Relaxed structures from a DFT study of a Ge dangling bond (backed by three Ge) near the interface of GeO2 on Ge(001)

They can include metastable forms and reference structures, such as a clean host or a free molecule. Learned potentials proposed many of the starting structures, and made any amorphous part.

A reaction's end (Ge124H6O63, charge +1, net moment 1 μB), relaxed in r2SCAN:
193
Lattice="11.3532 0 0 0 11.3532 0 0.4811 -0.3806 28.5721" pbc="T T T"
O 5.011 4.826 0.108
H 4.362 9.273 0.052
O 5.792 0.563 0.585
O 3.163 2.827 0.827
O 8.579 8.23 0.791
H 11.153 5.426 1.019
Ge 7.212 1.368 1.3
Ge 2.03 7.432 1.267
Ge 9.763 9.475 1.3
Ge 1.968 1.648 1.433
Ge 4.284 4.028 1.508
Ge 10.183 4.357 1.516
Ge 3.866 9.163 1.475
Ge 7.452 7.107 1.648
Ge 8.607 11.192 2.647
Ge 2.942 5.639 2.744
Ge 0.2 8.394 2.65
Ge 3.058 11.174 2.698
Ge 0.178 2.751 2.752
Ge 5.92 2.785 2.83
Ge 5.737 8.354 2.853
Ge 8.746 5.591 3.018
Ge 4.493 1.252 4.148
Ge 10.074 1.261 4.083
Ge 1.526 9.877 4.139
Ge 1.554 4.196 4.183
Ge 7.19 9.86 4.16
Ge 7.264 4.167 4.31
Ge 4.401 6.906 4.271
Ge 10.219 7.044 4.254
Ge 3.025 2.724 5.534
Ge 8.713 2.687 5.604
Ge 2.963 8.421 5.581
Ge 8.68 8.456 5.569
Ge 0.117 11.253 5.589
Ge 5.816 5.544 5.713
Ge 0.206 5.585 5.685
Ge 5.856 11.252 5.66
Ge 1.573 1.33 6.963
Ge 10.109 4.137 7.026
Ge 7.275 7.024 7.007
Ge 4.404 9.819 7.013
Ge 10.071 9.845 7.039
Ge 7.288 1.307 7.055
Ge 4.4 4.1 7.063
Ge 1.611 7.004 7.072
Ge 2.981 -0.093 8.402
Ge 0.186 2.73 8.446
Ge 8.676 5.581 8.416
Ge 5.845 8.416 8.447
Ge 8.682 -0.103 8.501
Ge 5.85 2.711 8.471
Ge 3.014 5.562 8.49
Ge 0.148 8.412 8.455
Ge 4.395 1.297 9.849
Ge 7.267 4.178 9.84
Ge 1.591 9.836 9.833
Ge 10.129 1.32 9.883
Ge 1.581 4.139 9.895
Ge 4.452 6.989 9.882
Ge 10.078 6.981 9.862
Ge 7.242 9.829 9.896
Ge 0.2 -0.125 11.288
Ge 5.777 -0.115 11.295
Ge 3.018 2.717 11.317
Ge 8.704 2.789 11.257
Ge 5.855 5.553 11.306
Ge 11.498 5.568 11.293
Ge 3.021 8.438 11.272
Ge 8.666 8.393 11.309
Ge 7.205 1.393 12.58
Ge 1.591 7.009 12.644
Ge 1.629 1.253 12.727
Ge 4.428 4.153 12.74
Ge 10.105 4.162 12.747
Ge 7.239 6.975 12.733
Ge 10.137 9.805 12.687
Ge 4.384 9.836 12.776
Ge 8.629 -0.038 13.899
Ge 11.571 2.688 14.1
Ge 2.971 5.603 14.1
Ge 11.589 8.384 14.144
Ge 5.856 2.723 14.161
Ge 8.684 5.605 14.177
Ge 5.784 8.368 14.165
Ge 2.994 -0.116 14.294
Ge 7.315 9.863 15.324
Ge 10.066 1.246 15.376
Ge 1.629 4.123 15.5
Ge 7.261 4.172 15.574
Ge 4.271 7.026 15.63
Ge 10.182 6.967 15.579
Ge 4.527 1.265 15.665
Ge 1.559 9.775 15.741
Ge 9.165 8.947 16.593
Ge 10.888 10.771 16.743
Ge 8.945 2.877 16.797
Ge 6.032 -0.224 16.917
Ge 3.334 3.039 16.936
Ge 11.358 5.266 16.916
Ge 5.643 5.466 16.905
O 10.11 4.082 17.314
Ge 2.954 8.402 17.307
O 4.492 4.259 17.531
H 6.923 0.626 17.819
O 6.377 6.455 18.187
O 8.404 8.826 18.198
O 8.457 2.155 18.339
H 0.588 5.619 18.262
O 10.8 0.164 18.361
O 2.516 2.473 18.397
Ge 4.711 9.726 18.41
O 2.095 7.426 18.588
O 3.963 11.095 19.248
O 10.684 7.496 19.339
O 6.75 3.916 19.562
Ge 9.204 8.395 19.692
O 5.519 8.752 19.66
O 1.111 9.741 19.671
Ge 8.252 3.025 19.836
Ge 6.361 7.222 19.769
Ge 0.963 8.004 19.813
Ge 11.081 10.793 19.921
Ge 2.611 2.964 20.075
O 9.648 4.005 20.171
O 3.858 4.162 20.289
O 1.13 3.778 20.471
O 7.967 7.456 20.468
O 9.725 9.845 20.533
Ge 5.514 4.407 20.727
Ge 3.975 0.233 20.915
O 5.637 6.136 20.947
O 11.503 0.737 20.968
O 2.858 1.557 21.073
O 8.048 1.914 21.165
O 5.605 0.707 21.329
Ge 10.964 3.901 21.314
O 1.254 7.596 21.485
O 3.506 10.221 21.883
Ge 6.579 1.915 22.12
O 10.885 5.44 22.088
O 5.891 3.529 22.193
O 10.696 2.754 22.596
O 5.692 8.414 22.579
Ge 11.233 1.097 22.657
Ge 0.428 6.738 22.787
O 10.043 -0.007 23.241
Ge 4.425 9.498 23.174
O 3.409 2.825 23.596
O 10.452 7.574 23.615
O 1.28 0.97 23.698
O 7.711 6.428 23.709
O 6.992 1.523 23.751
Ge 6.121 7.181 23.777
O 1.705 6.256 23.887
H 3.931 3.534 23.992
O 4.677 6.145 23.964
O 3.225 8.63 24.102
O 5.022 10.831 24.14
Ge 3.19 6.941 24.544
Ge 6.559 0.095 24.649
Ge 2.107 2.229 24.588
Ge 9.246 6.735 24.606
O 7.921 10.349 24.634
Ge 9.52 -0.278 24.894
O 1.008 3.551 24.879
O 10.053 5.256 25.097
O 6.03 8.243 25.183
O 10.483 9.785 25.55
H 9.502 0.974 25.746
O 2.812 1.515 26.021
Ge 11.247 4.314 25.966
O 8.743 7.632 26.04
O 6.409 0.677 26.295
O 3.088 6.715 26.28
Ge 7.099 8.021 26.531
O 1.71 10.175 26.482
O 10.387 3.008 26.778
O 11.795 7.728 26.918
Ge 11.526 9.448 26.879
Ge 2.657 0.148 27.076
O 0.858 5.104 27.209
O 6.39 6.615 27.286
Ge 1.731 6.629 27.409
O 6.914 9.457 27.516
O 4.193 10.769 27.492
O 8.122 4.355 27.64
Ge 5.935 10.934 27.557
Ge 9.36 3.226 28.192
Ge 6.952 5.412 28.427
O 10.808 9.925 28.412
O 1.774 0.653 28.503
O 8.606 1.655 28.507

A reaction's end (Ge124H6O63, charge +1, net moment 1 μB), relaxed in r2SCAN:
193
Lattice="11.3532 0 0 0 11.3532 0 0.4811 -0.3806 28.5721" pbc="T T T"
H 4.357 9.315 0.063
O 4.991 4.916 0.158
O 5.784 0.612 0.552
O 3.191 2.875 0.794
O 8.571 8.257 0.788
Ge 10.506 4.776 1.249
Ge 7.219 1.382 1.3
Ge 2.3 1.451 1.275
Ge 2.009 7.401 1.274
Ge 9.77 9.481 1.305
Ge 4.313 4.063 1.539
Ge 3.897 9.085 1.482
Ge 7.5 7.086 1.661
H 0.942 2.028 2.071
Ge 0.184 8.374 2.658
Ge 8.575 11.182 2.651
Ge 5.946 2.8 2.84
Ge 11.172 3.022 2.841
Ge 2.908 5.621 2.767
Ge 3.169 11.08 2.779
Ge 8.849 5.537 2.934
Ge 5.759 8.298 2.867
Ge 9.994 1.266 4.118
Ge 1.487 9.876 4.141
Ge 4.516 1.289 4.182
Ge 1.508 4.194 4.205
Ge 7.17 9.846 4.17
Ge 7.292 4.219 4.287
Ge 4.373 6.898 4.285
Ge 10.185 7.038 4.265
Ge 2.99 2.725 5.544
Ge 8.662 2.708 5.633
Ge 2.946 8.433 5.587
Ge 8.664 8.457 5.582
Ge 0.094 11.273 5.59
Ge 5.807 5.547 5.71
Ge 0.19 5.609 5.706
Ge 5.856 11.255 5.678
Ge 1.552 1.331 6.978
Ge 10.091 4.148 7.036
Ge 7.256 7.029 7.016
Ge 4.389 9.826 7.021
Ge 10.054 9.854 7.044
Ge 7.265 1.317 7.086
Ge 4.386 4.106 7.061
Ge 1.597 7.02 7.089
Ge 2.963 -0.09 8.412
Ge 8.657 5.587 8.426
Ge 8.671 -0.094 8.513
Ge 0.167 2.738 8.454
Ge 5.82 2.717 8.487
Ge 3.002 5.57 8.493
Ge 5.828 8.422 8.454
Ge 11.483 8.424 8.466
Ge 7.247 4.183 9.847
Ge 1.575 9.843 9.844
Ge 4.371 1.301 9.861
Ge 10.116 1.327 9.894
Ge 1.567 4.146 9.897
Ge 4.438 6.994 9.889
Ge 10.06 6.987 9.867
Ge 7.227 9.835 9.902
Ge 5.761 -0.111 11.3
Ge 11.539 -0.117 11.298
Ge 2.998 2.723 11.325
Ge 8.687 2.795 11.263
Ge 5.84 5.559 11.314
Ge 11.482 5.573 11.294
Ge 3.005 8.442 11.278
Ge 8.65 8.399 11.315
Ge 7.19 1.396 12.583
Ge 1.576 7.011 12.647
Ge 1.615 1.259 12.736
Ge 4.413 4.157 12.744
Ge 10.091 4.167 12.75
Ge 7.225 6.98 12.739
Ge 10.123 9.809 12.691
Ge 4.37 9.84 12.78
Ge 8.614 -0.036 13.901
Ge 11.556 2.695 14.104
Ge 2.956 5.606 14.104
Ge 11.577 8.387 14.146
Ge 5.842 2.727 14.163
Ge 8.671 5.609 14.18
Ge 5.769 8.372 14.169
Ge 2.982 -0.112 14.299
Ge 7.301 9.865 15.327
Ge 10.052 1.248 15.373
Ge 1.615 4.127 15.506
Ge 7.248 4.175 15.573
Ge 4.256 7.028 15.63
Ge 10.172 6.968 15.58
Ge 4.516 1.268 15.668
Ge 1.549 9.777 15.742
Ge 9.152 8.946 16.592
Ge 10.874 10.769 16.736
Ge 8.934 2.881 16.793
Ge 6.023 -0.22 16.92
Ge 3.323 3.041 16.937
Ge 11.347 5.27 16.922
Ge 5.631 5.468 16.904
O 10.096 4.088 17.312
Ge 2.945 8.403 17.308
O 4.48 4.262 17.532
H 6.914 0.63 17.823
O 6.364 6.466 18.18
O 8.397 8.823 18.2
O 8.451 2.159 18.336
H 0.575 5.62 18.271
O 10.78 0.161 18.352
O 2.507 2.468 18.396
Ge 4.704 9.726 18.408
O 2.086 7.431 18.59
O 3.95 11.094 19.244
O 10.679 7.497 19.346
O 6.749 3.928 19.555
Ge 9.195 8.391 19.694
O 5.514 8.758 19.662
O 1.098 9.747 19.676
Ge 8.25 3.034 19.83
Ge 6.351 7.225 19.766
Ge 0.957 8.009 19.819
Ge 11.062 10.794 19.913
Ge 2.603 2.955 20.074
O 9.644 4.014 20.17
O 3.854 4.148 20.285
O 1.125 3.774 20.468
O 7.957 7.45 20.465
O 9.71 9.845 20.531
Ge 5.509 4.41 20.719
Ge 3.97 0.23 20.911
O 11.472 0.753 20.945
O 5.615 6.139 20.935
O 2.841 1.544 21.068
O 8.046 1.916 21.152
O 5.597 0.72 21.314
Ge 10.961 3.905 21.314
O 1.261 7.601 21.488
O 3.518 10.212 21.877
Ge 6.577 1.922 22.107
O 10.895 5.445 22.084
O 5.897 3.537 22.185
Ge 11.227 1.099 22.639
O 10.692 2.757 22.595
O 5.708 8.407 22.589
Ge 0.443 6.736 22.791
O 10.059 -0.017 23.24
Ge 4.438 9.494 23.17
O 1.298 0.96 23.646
O 3.403 2.855 23.551
O 10.471 7.572 23.624
O 7.001 1.526 23.732
O 7.725 6.429 23.718
Ge 6.139 7.188 23.801
O 1.729 6.249 23.879
H 3.921 3.56 23.958
O 4.696 6.152 23.994
O 3.244 8.634 24.109
O 5.036 10.835 24.126
Ge 2.12 2.216 24.54
Ge 6.578 0.097 24.628
Ge 9.267 6.723 24.609
Ge 3.199 6.945 24.557
O 7.938 10.349 24.617
Ge 9.532 -0.271 24.895
O 1.006 3.506 24.886
O 10.076 5.24 25.075
O 6.066 8.261 25.199
O 10.48 9.787 25.567
H 9.514 0.985 25.741
O 2.871 1.441 25.922
Ge 11.234 4.27 25.966
O 8.777 7.617 26.048
O 6.449 0.685 26.274
O 3.079 6.731 26.292
O 1.732 10.091 26.427
Ge 7.14 8.025 26.544
O 10.352 2.999 26.785
Ge 2.723 0.055 26.945
O 11.768 7.696 26.936
Ge 11.529 9.421 26.88
O 0.874 5.07 27.187
O 6.413 6.634 27.301
Ge 1.717 6.604 27.414
O 4.257 10.704 27.405
O 6.986 9.47 27.524
Ge 5.993 10.932 27.53
O 8.082 4.304 27.656
Ge 9.406 3.277 28.274
O 1.919 0.581 28.42
Ge 6.98 5.422 28.435
O 10.862 9.926 28.427
O 8.673 1.668 28.565
